Relaxed structures from a DFT study of O at the (11-23)[1-100] symmetric tilt grain boundary in hcp Ru

They can include metastable forms and reference structures, such as a clean host or a free molecule. Learned potentials proposed many of the starting structures, and made any amorphous part.

A periodic cell (ORu156), relaxed in r2SCAN with the first 21 atoms held:
157
Lattice="7.0255 -5.8839 0 7.0255 5.8839 0 0 0 26.038" pbc="T T T"
Ru 4.684 -3.165 0
Ru 9.367 -3.165 0
Ru 7.025 2.719 0
Ru 1.209 0.243 0.578
Ru 5.892 0.243 0.578
Ru 10.576 0.243 0.578
Ru 6.915 -2.147 1.208
Ru 4.573 3.737 1.208
Ru 9.257 3.737 1.208
Ru 6.079 -4.632 1.687
Ru 3.737 1.252 1.687
Ru 8.42 1.252 1.687
Ru 7.972 -4.632 24.351
Ru 5.631 1.252 24.351
Ru 10.314 1.252 24.351
Ru 7.135 -2.147 24.83
Ru 4.794 3.737 24.83
Ru 9.478 3.737 24.83
Ru 3.475 0.243 25.46
Ru 8.159 0.243 25.46
Ru 12.842 0.243 25.46
Ru 4.516 -1.291 2.028
Ru 9.199 -1.291 2.028
Ru 6.858 4.593 2.027
Ru 8.401 -3.756 2.554
Ru 6.059 2.127 2.554
Ru 10.742 2.127 2.554
Ru 2.166 -0.331 3.075
Ru 6.85 -0.33 3.075
Ru 11.533 -0.33 3.075
Ru 6.062 -2.783 3.588
Ru 3.719 3.1 3.589
Ru 8.402 3.1 3.587
Ru 6.86 -5.274 4.071
Ru 4.518 0.608 4.073
Ru 9.202 0.608 4.07
Ru 3.725 -1.872 4.53
Ru 8.41 -1.873 4.533
Ru 6.066 4.012 4.532
Ru 2.163 1.544 5.023
Ru 6.846 1.545 5.024
Ru 11.53 1.546 5.024
Ru 1.386 -0.926 5.518
Ru 6.073 -0.926 5.519
Ru 10.757 -0.926 5.52
Ru 6.853 -3.403 6.008
Ru 4.515 2.481 6.01
Ru 9.198 2.482 6.003
Ru 3.722 0.005 6.498
Ru 8.406 0.001 6.496
Ru 13.091 0.002 6.499
Ru 4.51 -2.47 6.982
Ru 9.196 -2.477 6.987
Ru 6.854 3.401 6.986
Ru 1.386 0.928 7.47
Ru 6.07 0.926 7.474
Ru 10.754 0.932 7.477
Ru 2.157 -1.543 7.958
Ru 6.849 -1.546 7.966
Ru 11.53 -1.534 7.976
Ru 6.068 -4.016 8.465
Ru 3.731 1.878 8.453
Ru 8.409 1.861 8.45
Ru 4.52 -0.603 8.933
Ru 9.202 -0.606 8.93
Ru 6.855 5.287 8.931
Ru 3.714 -3.089 9.401
Ru 8.408 -3.086 9.413
Ru 6.064 2.799 9.418
Ru 2.189 0.337 9.882
Ru 6.852 0.329 9.915
Ru 11.535 0.341 9.924
Ru 6.067 -2.129 10.434
Ru 8.403 3.73 10.427
Ru 10.741 -2.111 10.452
Ru 6.872 -4.611 10.909
Ru 9.198 1.276 10.949
Ru 4.516 1.289 10.951
Ru 3.702 -1.227 11.329
Ru 8.393 -1.244 11.337
Ru 6.046 4.62 11.334
Ru 4.537 -3.682 11.8
Ru 9.306 -3.73 11.815
Ru 6.925 2.129 11.804
Ru 1.343 -0.362 12.277
Ru 5.9 -0.261 12.403
Ru 10.6 -0.262 12.374
O 7.022 -4.917 13.021
Ru 7.018 -2.734 13.015
Ru 9.324 3.119 12.96
Ru 4.722 3.119 13.077
Ru 8.142 -0.272 13.641
Ru 3.445 -0.273 13.669
Ru 12.703 -0.365 13.766
Ru 4.74 -3.732 14.226
Ru 9.511 -3.69 14.239
Ru 7.122 2.124 14.235
Ru 5.652 -1.247 14.704
Ru 10.342 -1.231 14.71
Ru 7.998 4.616 14.705
Ru 7.174 -4.617 15.13
Ru 4.847 1.272 15.089
Ru 9.529 1.283 15.085
Ru 3.303 -2.115 15.589
Ru 7.98 -2.132 15.605
Ru 5.643 3.726 15.612
Ru 2.511 0.338 16.116
Ru 7.194 0.327 16.127
Ru 11.856 0.335 16.158
Ru 5.639 -3.09 16.626
Ru 10.332 -3.092 16.638
Ru 7.981 2.797 16.62
Ru 4.845 -0.608 17.11
Ru 9.526 -0.605 17.106
Ru 7.191 5.284 17.109
Ru 7.979 -4.018 17.574
Ru 5.637 1.859 17.588
Ru 10.314 1.875 17.585
Ru 2.517 -1.537 18.064
Ru 7.198 -1.549 18.074
Ru 11.889 -1.546 18.081
Ru 3.292 0.93 18.562
Ru 7.978 0.923 18.565
Ru 12.66 0.926 18.569
Ru 4.852 -2.48 19.051
Ru 9.538 -2.473 19.057
Ru 7.195 3.399 19.052
Ru 0.958 -0.001 19.54
Ru 5.642 0 19.543
Ru 10.326 0.003 19.541
Ru 7.195 -3.405 20.031
Ru 4.85 2.479 20.035
Ru 9.534 2.478 20.029
Ru 3.293 -0.928 20.519
Ru 7.976 -0.929 20.52
Ru 12.664 -0.929 20.521
Ru 2.52 1.544 21.015
Ru 7.204 1.543 21.015
Ru 11.887 1.543 21.015
Ru 5.64 -1.872 21.506
Ru 10.325 -1.872 21.509
Ru 7.984 4.011 21.508
Ru 7.19 -5.275 21.967
Ru 4.849 0.608 21.968
Ru 9.532 0.608 21.965
Ru 10.331 3.101 22.449
Ru 7.989 -2.784 22.45
Ru 5.648 3.099 22.451
Ru 2.518 -0.331 22.963
Ru 7.202 -0.331 22.964
Ru 11.885 -0.331 22.964
Ru 5.651 -3.757 23.485
Ru 3.309 2.127 23.484
Ru 7.993 2.126 23.483
Ru 4.852 -1.292 24.013
Ru 9.535 -1.292 24.013
Ru 7.194 4.592 24.014

A periodic cell (ORu156), relaxed in r2SCAN with the first 21 atoms held:
157
Lattice="7.0255 -5.8839 0 7.0255 5.8839 0 0 0 26.038" pbc="T T T"
Ru 4.684 -3.165 0
Ru 9.367 -3.165 0
Ru 7.025 2.719 0
Ru 1.209 0.243 0.578
Ru 5.892 0.243 0.578
Ru 10.576 0.243 0.578
Ru 6.915 -2.147 1.208
Ru 4.573 3.737 1.208
Ru 9.257 3.737 1.208
Ru 6.079 -4.632 1.687
Ru 3.737 1.252 1.687
Ru 8.42 1.252 1.687
Ru 7.972 -4.632 24.351
Ru 5.631 1.252 24.351
Ru 10.314 1.252 24.351
Ru 7.135 -2.147 24.83
Ru 4.794 3.737 24.83
Ru 9.478 3.737 24.83
Ru 3.475 0.243 25.46
Ru 8.159 0.243 25.46
Ru 12.842 0.243 25.46
Ru 4.515 -1.297 2.027
Ru 9.198 -1.296 2.026
Ru 6.857 4.588 2.028
Ru 8.397 -3.765 2.552
Ru 6.056 2.119 2.551
Ru 10.739 2.118 2.553
Ru 2.163 -0.339 3.073
Ru 6.847 -0.339 3.074
Ru 11.532 -0.339 3.072
Ru 6.056 -2.797 3.586
Ru 3.716 3.088 3.586
Ru 8.4 3.087 3.589
Ru 6.857 -5.292 4.068
Ru 4.514 0.593 4.068
Ru 9.197 0.593 4.07
Ru 3.718 -1.89 4.529
Ru 8.402 -1.889 4.527
Ru 6.063 3.994 4.531
Ru 2.156 1.527 5.019
Ru 6.84 1.524 5.021
Ru 11.524 1.522 5.024
Ru 1.381 -0.948 5.518
Ru 6.061 -0.949 5.516
Ru 10.75 -0.946 5.514
Ru 6.848 -3.425 6.003
Ru 4.505 2.459 6
Ru 9.191 2.456 6.007
Ru 3.713 -0.028 6.492
Ru 8.394 -0.023 6.496
Ru 13.082 -0.027 6.494
Ru 4.501 -2.515 6.984
Ru 9.184 -2.493 6.971
Ru 6.848 3.378 6.986
Ru 1.375 0.903 7.465
Ru 6.059 0.904 7.461
Ru 10.742 0.901 7.468
Ru 2.149 -1.571 7.975
Ru 6.83 -1.576 7.963
Ru 11.52 -1.576 7.966
Ru 3.713 1.838 8.438
Ru 6.051 -4.053 8.451
Ru 8.402 1.838 8.46
Ru 4.502 -0.635 8.922
Ru 9.195 -0.643 8.922
Ru 6.847 5.249 8.93
Ru 8.375 -3.132 9.394
Ru 6.061 2.762 9.4
Ru 10.731 2.752 9.421
Ru 2.154 0.286 9.901
Ru 6.837 0.29 9.895
Ru 11.516 0.282 9.91
Ru 6.04 -2.185 10.445
Ru 10.728 -2.155 10.432
Ru 8.397 3.723 10.455
Ru 4.564 1.199 10.826
Ru 6.831 -4.658 10.944
Ru 9.194 1.245 10.989
Ru 3.716 -1.297 11.328
Ru 8.356 -1.249 11.319
Ru 6.037 4.586 11.34
Ru 4.557 -3.807 11.809
Ru 9.111 -3.73 11.762
Ru 6.918 2.086 11.804
Ru 5.955 -0.391 12.331
Ru 1.216 -0.334 12.366
Ru 10.597 -0.325 12.387
O 3.768 1.468 12.642
Ru 7.054 -2.783 13.038
Ru 9.426 3.123 13.089
Ru 4.769 3.174 13.164
Ru 8.163 -0.226 13.613
Ru 12.87 -0.161 13.581
Ru 3.434 -0.309 13.714
Ru 4.804 -3.694 14.236
Ru 7.146 2.194 14.224
Ru 9.458 -3.676 14.274
Ru 5.661 -1.223 14.708
Ru 10.333 -1.193 14.728
Ru 8.014 4.677 14.699
Ru 7.204 -4.552 15.121
Ru 9.543 1.314 15.092
Ru 4.879 1.314 15.16
Ru 3.319 -2.119 15.611
Ru 8.007 -2.094 15.601
Ru 5.671 3.79 15.604
Ru 2.524 0.362 16.147
Ru 7.209 0.362 16.11
Ru 11.898 0.367 16.109
Ru 5.657 -3.058 16.64
Ru 10.337 -3.053 16.649
Ru 8.004 2.821 16.629
Ru 4.861 -0.587 17.116
Ru 9.541 -0.582 17.12
Ru 7.206 5.302 17.108
Ru 7.991 -3.981 17.594
Ru 5.651 1.899 17.583
Ru 10.335 1.887 17.593
Ru 2.529 -1.52 18.078
Ru 7.213 -1.515 18.072
Ru 11.898 -1.517 18.073
Ru 3.304 0.946 18.572
Ru 7.985 0.949 18.561
Ru 12.672 0.945 18.563
Ru 4.862 -2.464 19.061
Ru 9.548 -2.458 19.062
Ru 7.205 3.425 19.053
Ru 0.968 0.021 19.544
Ru 5.652 0.017 19.545
Ru 10.336 0.021 19.546
Ru 7.202 -3.389 20.033
Ru 4.863 2.495 20.032
Ru 9.541 2.494 20.036
Ru 3.301 -0.912 20.523
Ru 7.984 -0.91 20.523
Ru 12.668 -0.912 20.521
Ru 2.527 1.558 21.02
Ru 7.211 1.559 21.018
Ru 11.896 1.56 21.019
Ru 5.647 -1.86 21.51
Ru 10.33 -1.861 21.511
Ru 7.988 4.023 21.509
Ru 7.195 -5.265 21.966
Ru 4.853 0.62 21.967
Ru 9.537 0.619 21.969
Ru 7.994 -2.775 22.452
Ru 5.652 3.109 22.451
Ru 10.335 3.107 22.451
Ru 2.522 -0.325 22.965
Ru 7.206 -0.323 22.965
Ru 11.889 -0.324 22.965
Ru 5.652 -3.752 23.486
Ru 3.309 2.133 23.487
Ru 7.993 2.134 23.486
Ru 4.854 -1.288 24.016
Ru 9.538 -1.287 24.017
Ru 7.196 4.596 24.016

A periodic cell (ORu156), relaxed in r2SCAN with the first 21 atoms held:
157
Lattice="7.0255 -5.8839 0 7.0255 5.8839 0 0 0 26.038" pbc="T T T"
Ru 4.684 -3.165 0
Ru 9.367 -3.165 0
Ru 7.025 2.719 0
Ru 1.209 0.243 0.578
Ru 5.892 0.243 0.578
Ru 10.576 0.243 0.578
Ru 6.915 -2.147 1.208
Ru 4.573 3.737 1.208
Ru 9.257 3.737 1.208
Ru 6.079 -4.632 1.687
Ru 3.737 1.252 1.687
Ru 8.42 1.252 1.687
Ru 7.972 -4.632 24.351
Ru 5.631 1.252 24.351
Ru 10.314 1.252 24.351
Ru 7.135 -2.147 24.83
Ru 4.794 3.737 24.83
Ru 9.478 3.737 24.83
Ru 3.475 0.243 25.46
Ru 8.159 0.243 25.46
Ru 12.842 0.243 25.46
Ru 4.512 -1.283 2.021
Ru 9.196 -1.283 2.023
Ru 6.854 4.599 2.021
Ru 8.4 -3.746 2.551
Ru 6.058 2.138 2.551
Ru 10.742 2.137 2.552
Ru 2.16 -0.318 3.071
Ru 6.843 -0.318 3.071
Ru 11.527 -0.32 3.072
Ru 6.054 -2.77 3.587
Ru 10.738 -2.769 3.584
Ru 8.396 3.114 3.585
Ru 6.852 -5.254 4.07
Ru 4.512 0.629 4.069
Ru 9.195 0.629 4.069
Ru 3.718 -1.853 4.525
Ru 8.401 -1.85 4.526
Ru 6.061 4.034 4.526
Ru 2.151 1.571 5.018
Ru 6.835 1.568 5.018
Ru 11.519 1.569 5.021
Ru 1.377 -0.897 5.512
Ru 6.061 -0.9 5.512
Ru 10.744 -0.897 5.515
Ru 6.841 -3.376 6.001
Ru 4.504 2.507 5.999
Ru 9.186 2.512 6.006
Ru 3.708 0.037 6.485
Ru 8.397 0.044 6.49
Ru 13.075 0.026 6.492
Ru 4.495 -2.443 6.975
Ru 9.174 -2.433 6.978
Ru 6.843 3.443 6.974
Ru 1.372 0.969 7.47
Ru 6.059 0.965 7.478
Ru 10.74 0.962 7.474
Ru 6.831 -1.5 7.946
Ru 2.142 -1.503 7.957
Ru 11.51 -1.496 7.965
Ru 3.699 1.929 8.423
Ru 6.055 -3.968 8.452
Ru 8.381 1.907 8.459
Ru 9.183 -0.572 8.935
Ru 4.478 -0.548 8.917
Ru 6.844 5.332 8.93
Ru 8.384 -3.056 9.407
Ru 3.693 -3.036 9.403
Ru 6.053 2.857 9.386
Ru 2.159 0.393 9.92
Ru 6.821 0.411 9.937
Ru 11.51 0.376 9.926
Ru 5.966 -2.104 10.313
Ru 10.723 -2.086 10.444
Ru 8.421 3.829 10.434
Ru 4.489 1.383 10.851
Ru 6.83 -4.565 10.972
Ru 9.197 1.352 10.951
Ru 8.412 -1.194 11.332
Ru 6.033 4.696 11.331
Ru 3.711 -1.168 11.352
Ru 4.507 -3.714 11.814
Ru 9.264 -3.726 11.79
Ru 6.944 2.31 11.789
O 6.539 -1.46 12.077
Ru 1.194 -0.22 12.447
Ru 10.547 -0.236 12.434
Ru 5.704 0.244 12.719
Ru 4.685 3.037 12.996
Ru 9.295 3.136 12.97
Ru 7.244 -2.908 13.267
Ru 3.399 -0.363 13.728
Ru 12.819 -0.358 13.67
Ru 8.122 -0.315 13.699
Ru 4.855 -3.792 14.21
Ru 7.17 2.093 14.244
Ru 9.497 -3.807 14.262
Ru 5.66 -1.309 14.746
Ru 10.372 -1.306 14.702
Ru 7.999 4.592 14.736
Ru 7.203 -4.685 15.121
Ru 4.868 1.184 15.12
Ru 9.556 1.206 15.056
Ru 3.315 -2.214 15.581
Ru 8.017 -2.195 15.649
Ru 5.658 3.683 15.6
Ru 11.896 0.269 16.131
Ru 2.524 0.271 16.151
Ru 7.217 0.282 16.153
Ru 3.324 2.735 16.637
Ru 8.014 2.731 16.631
Ru 5.661 -3.158 16.652
Ru 4.872 -0.667 17.105
Ru 9.555 -0.651 17.112
Ru 7.202 5.209 17.135
Ru 7.999 -4.065 17.601
Ru 5.657 1.819 17.596
Ru 10.341 1.82 17.582
Ru 2.535 -1.596 18.075
Ru 7.214 -1.596 18.086
Ru 11.9 -1.594 18.074
Ru 3.314 0.88 18.571
Ru 7.994 0.88 18.573
Ru 12.675 0.879 18.572
Ru 4.864 -2.525 19.062
Ru 9.551 -2.52 19.059
Ru 7.213 3.365 19.062
Ru 10.339 -0.039 19.545
Ru 0.976 -0.042 19.553
Ru 5.654 -0.036 19.55
Ru 7.205 -3.442 20.039
Ru 4.864 2.444 20.037
Ru 9.548 2.444 20.037
Ru 3.306 -0.96 20.524
Ru 7.991 -0.958 20.527
Ru 12.674 -0.96 20.526
Ru 2.529 1.514 21.017
Ru 7.212 1.514 21.02
Ru 11.897 1.513 21.017
Ru 5.651 -1.898 21.511
Ru 10.334 -1.899 21.508
Ru 7.992 3.981 21.509
Ru 7.196 -5.299 21.974
Ru 4.855 0.585 21.972
Ru 9.54 0.586 21.971
Ru 7.996 -2.802 22.454
Ru 5.654 3.082 22.454
Ru 10.339 3.082 22.454
Ru 2.521 -0.346 22.966
Ru 7.206 -0.346 22.966
Ru 11.889 -0.347 22.965
Ru 5.654 -3.769 23.487
Ru 3.313 2.114 23.487
Ru 7.997 2.114 23.487
Ru 4.853 -1.3 24.014
Ru 9.537 -1.3 24.015
Ru 7.195 4.584 24.015

A periodic cell (ORu156), relaxed in r2SCAN with the first 21 atoms held:
157
Lattice="7.0255 -5.8839 0 7.0255 5.8839 0 0 0 26.038" pbc="T T T"
Ru 4.684 -3.165 0
Ru 9.367 -3.165 0
Ru 7.025 2.719 0
Ru 1.209 0.243 0.578
Ru 5.892 0.243 0.578
Ru 10.576 0.243 0.578
Ru 6.915 -2.147 1.208
Ru 4.573 3.737 1.208
Ru 9.257 3.737 1.208
Ru 6.079 -4.632 1.687
Ru 3.737 1.252 1.687
Ru 8.42 1.252 1.687
Ru 7.972 -4.632 24.351
Ru 5.631 1.252 24.351
Ru 10.314 1.252 24.351
Ru 7.135 -2.147 24.83
Ru 4.794 3.737 24.83
Ru 9.478 3.737 24.83
Ru 3.475 0.243 25.46
Ru 8.159 0.243 25.46
Ru 12.842 0.243 25.46
Ru 4.52 -1.296 2.03
Ru 9.203 -1.296 2.029
Ru 6.86 4.589 2.028
Ru 8.402 -3.764 2.554
Ru 6.061 2.121 2.554
Ru 10.745 2.121 2.552
Ru 2.173 -0.34 3.076
Ru 6.856 -0.339 3.075
Ru 11.539 -0.338 3.074
Ru 6.068 -2.794 3.591
Ru 3.725 3.089 3.587
Ru 8.409 3.09 3.587
Ru 6.868 -5.286 4.069
Ru 4.526 0.593 4.071
Ru 9.21 0.596 4.07
Ru 3.734 -1.888 4.534
Ru 8.418 -1.887 4.531
Ru 6.075 3.995 4.533
Ru 2.174 1.526 5.024
Ru 6.856 1.53 5.022
Ru 11.54 1.529 5.023
Ru 1.398 -0.943 5.518
Ru 6.083 -0.942 5.52
Ru 10.766 -0.942 5.518
Ru 6.869 -3.423 6.009
Ru 4.526 2.459 6.005
Ru 9.209 2.461 6.004
Ru 3.737 -0.021 6.5
Ru 8.421 -0.02 6.496
Ru 13.102 -0.019 6.497
Ru 4.528 -2.499 6.986
Ru 9.211 -2.507 6.984
Ru 6.865 3.388 6.979
Ru 1.405 0.9 7.472
Ru 6.086 0.903 7.477
Ru 10.764 0.904 7.468
Ru 2.182 -1.573 7.967
Ru 6.863 -1.567 7.975
Ru 11.546 -1.569 7.962
Ru 8.426 1.839 8.447
Ru 6.09 -4.027 8.458
Ru 3.745 1.841 8.455
Ru 9.213 -0.651 8.934
Ru 4.536 -0.629 8.941
Ru 6.88 5.248 8.924
Ru 3.752 -3.109 9.406
Ru 8.423 -3.136 9.408
Ru 6.077 2.761 9.411
Ru 2.191 0.292 9.91
Ru 6.87 0.311 9.911
Ru 11.572 0.305 9.876
Ru 10.779 -2.199 10.435
Ru 8.427 3.722 10.439
Ru 6.081 -2.14 10.459
Ru 9.238 1.23 10.893
Ru 6.871 -4.613 10.959
Ru 4.549 1.224 10.98
Ru 8.47 -1.286 11.3
Ru 6.075 4.621 11.318
Ru 3.717 -1.281 11.361
Ru 9.276 -3.806 11.802
Ru 4.599 -3.747 11.799
Ru 6.914 2.133 11.799
Ru 10.743 -0.335 12.229
Ru 1.223 -0.323 12.363
Ru 5.985 -0.279 12.492
Ru 6.977 -2.795 12.968
Ru 4.701 3.083 13.007
Ru 9.339 3.053 13.052
Ru 8.388 0.441 13.184
Ru 3.43 -0.234 13.623
Ru 12.768 -0.305 13.695
O 8.424 -1.468 13.782
Ru 9.472 -3.775 14.247
Ru 4.76 -3.729 14.22
Ru 7.058 2.309 14.27
Ru 10.331 -1.205 14.627
Ru 5.551 -1.26 14.712
Ru 8 4.684 14.703
Ru 7.158 -4.613 15.073
Ru 4.82 1.313 15.069
Ru 9.512 1.374 15.201
Ru 3.298 -2.111 15.601
Ru 7.899 -2.137 15.637
Ru 5.566 3.814 15.616
Ru 2.505 0.356 16.131
Ru 7.171 0.376 16.068
Ru 11.823 0.364 16.121
Ru 5.641 -3.071 16.619
Ru 10.322 -3.071 16.628
Ru 7.958 2.833 16.661
Ru 4.835 -0.584 17.113
Ru 9.509 -0.571 17.085
Ru 7.169 5.307 17.112
Ru 7.962 -3.978 17.566
Ru 5.623 1.892 17.569
Ru 10.306 1.904 17.623
Ru 2.505 -1.516 18.079
Ru 7.186 -1.515 18.073
Ru 11.867 -1.519 18.078
Ru 7.956 0.943 18.548
Ru 3.278 0.947 18.561
Ru 12.644 0.949 18.569
Ru 4.847 -2.455 19.055
Ru 9.524 -2.462 19.05
Ru 7.173 3.42 19.059
Ru 0.947 0.013 19.545
Ru 5.628 0.025 19.541
Ru 10.31 0.018 19.538
Ru 7.185 -3.389 20.028
Ru 4.839 2.5 20.032
Ru 9.519 2.492 20.039
Ru 3.284 -0.911 20.524
Ru 7.967 -0.917 20.517
Ru 12.649 -0.907 20.522
Ru 2.513 1.558 21.015
Ru 7.196 1.555 21.016
Ru 11.876 1.558 21.019
Ru 5.634 -1.859 21.507
Ru 10.317 -1.862 21.508
Ru 7.973 4.027 21.512
Ru 7.182 -5.262 21.968
Ru 4.841 0.619 21.966
Ru 9.524 0.618 21.964
Ru 7.983 -2.776 22.446
Ru 5.642 3.108 22.45
Ru 10.324 3.108 22.451
Ru 2.514 -0.323 22.965
Ru 7.198 -0.325 22.964
Ru 11.881 -0.324 22.964
Ru 5.646 -3.751 23.486
Ru 3.304 2.133 23.485
Ru 7.988 2.133 23.486
Ru 4.85 -1.287 24.012
Ru 9.533 -1.288 24.014
Ru 7.193 4.596 24.015

A periodic cell (ORu156), relaxed in r2SCAN with the first 21 atoms held:
157
Lattice="7.0255 -5.8839 0 7.0255 5.8839 0 0 0 26.038" pbc="T T T"
Ru 4.684 -3.165 0
Ru 9.367 -3.165 0
Ru 7.025 2.719 0
Ru 1.209 0.243 0.578
Ru 5.892 0.243 0.578
Ru 10.576 0.243 0.578
Ru 6.915 -2.147 1.208
Ru 4.573 3.737 1.208
Ru 9.257 3.737 1.208
Ru 6.079 -4.632 1.687
Ru 3.737 1.252 1.687
Ru 8.42 1.252 1.687
Ru 7.972 -4.632 24.351
Ru 5.631 1.252 24.351
Ru 10.314 1.252 24.351
Ru 7.135 -2.147 24.83
Ru 4.794 3.737 24.83
Ru 9.478 3.737 24.83
Ru 3.475 0.243 25.46
Ru 8.159 0.243 25.46
Ru 12.842 0.243 25.46
Ru 4.518 -1.297 2.028
Ru 9.2 -1.295 2.028
Ru 6.858 4.587 2.026
Ru 8.4 -3.764 2.551
Ru 6.059 2.12 2.551
Ru 10.741 2.119 2.553
Ru 2.168 -0.342 3.075
Ru 6.852 -0.342 3.074
Ru 11.534 -0.34 3.075
Ru 6.064 -2.798 3.589
Ru 3.721 3.088 3.587
Ru 8.404 3.087 3.584
Ru 6.862 -5.288 4.067
Ru 4.522 0.594 4.068
Ru 9.205 0.594 4.067
Ru 3.729 -1.889 4.53
Ru 8.411 -1.89 4.533
Ru 6.067 3.994 4.529
Ru 2.165 1.527 5.017
Ru 6.85 1.525 5.018
Ru 11.532 1.526 5.022
Ru 1.388 -0.942 5.51
Ru 6.073 -0.944 5.516
Ru 10.754 -0.948 5.523
Ru 6.853 -3.424 6.007
Ru 4.517 2.458 6.004
Ru 9.201 2.455 6.002
Ru 3.726 -0.023 6.488
Ru 8.413 -0.024 6.498
Ru 13.088 -0.03 6.497
Ru 4.519 -2.507 6.987
Ru 9.192 -2.504 6.992
Ru 6.863 3.377 6.968
Ru 1.383 0.901 7.456
Ru 6.075 0.894 7.472
Ru 10.756 0.901 7.476
Ru 2.163 -1.584 7.948
Ru 6.86 -1.579 7.962
Ru 11.518 -1.569 7.971
Ru 3.724 1.855 8.433
Ru 6.078 -4.027 8.468
Ru 8.412 1.831 8.45
Ru 9.204 -0.652 8.937
Ru 4.523 -0.64 8.915
Ru 6.87 5.258 8.923
Ru 6.083 2.777 9.373
Ru 10.741 2.764 9.423
Ru 8.429 -3.148 9.454
Ru 2.149 0.238 9.831
Ru 6.842 0.304 9.927
Ru 11.536 0.303 9.919
Ru 6.045 -2.168 10.396
Ru 10.719 -2.157 10.446
Ru 8.41 3.699 10.435
Ru 4.594 1.303 10.865
Ru 6.839 -4.677 10.96
Ru 9.187 1.248 10.963
Ru 3.755 -1.251 11.332
Ru 8.432 -1.223 11.312
Ru 6.028 4.593 11.31
Ru 4.569 -3.758 11.791
Ru 6.899 2.119 11.783
Ru 2.402 1.667 11.854
Ru 1.159 -0.448 12.379
Ru 10.607 -0.255 12.404
Ru 5.788 -0.125 12.538
O 8.61 -2.715 12.732
Ru 6.691 -2.576 12.925
Ru 9.404 3.095 13.049
Ru 4.757 3.145 13.068
Ru 12.85 -0.214 13.599
Ru 8.136 -0.108 13.582
Ru 3.381 -0.264 13.665
Ru 7.136 2.202 14.24
Ru 4.762 -3.724 14.267
Ru 9.552 -3.653 14.292
Ru 10.332 -1.183 14.719
Ru 7.993 4.656 14.712
Ru 5.583 -1.202 14.756
Ru 7.196 -4.556 15.1
Ru 4.843 1.303 15.074
Ru 9.515 1.334 15.108
Ru 3.285 -2.106 15.626
Ru 7.977 -2.077 15.618
Ru 5.642 3.775 15.596
Ru 2.507 0.375 16.116
Ru 7.191 0.359 16.105
Ru 11.883 0.359 16.112
Ru 5.647 -3.073 16.631
Ru 7.974 2.821 16.644
Ru 10.335 -3.053 16.653
Ru 4.841 -0.58 17.141
Ru 9.53 -0.577 17.12
Ru 7.189 5.314 17.101
Ru 7.981 -3.974 17.581
Ru 5.636 1.897 17.577
Ru 10.319 1.895 17.588
Ru 2.512 -1.52 18.083
Ru 7.196 -1.512 18.069
Ru 11.89 -1.518 18.076
Ru 3.288 0.953 18.569
Ru 7.973 0.95 18.562
Ru 12.66 0.952 18.566
Ru 4.851 -2.46 19.057
Ru 9.536 -2.457 19.058
Ru 7.187 3.424 19.056
Ru 0.954 0.02 19.541
Ru 5.643 0.019 19.546
Ru 10.326 0.022 19.547
Ru 7.193 -3.386 20.034
Ru 4.851 2.5 20.034
Ru 9.534 2.499 20.034
Ru 3.293 -0.91 20.524
Ru 7.976 -0.909 20.522
Ru 12.66 -0.908 20.521
Ru 2.519 1.559 21.018
Ru 7.204 1.56 21.018
Ru 11.888 1.558 21.018
Ru 5.64 -1.859 21.51
Ru 10.324 -1.859 21.51
Ru 7.982 4.027 21.51
Ru 7.189 -5.264 21.965
Ru 4.848 0.621 21.968
Ru 9.531 0.62 21.969
Ru 7.989 -2.774 22.451
Ru 5.647 3.108 22.451
Ru 10.331 3.108 22.451
Ru 2.519 -0.324 22.966
Ru 7.202 -0.323 22.965
Ru 11.886 -0.323 22.966
Ru 5.65 -3.751 23.486
Ru 3.307 2.133 23.487
Ru 7.991 2.134 23.487
Ru 4.852 -1.289 24.015
Ru 9.536 -1.287 24.015
Ru 7.194 4.596 24.016
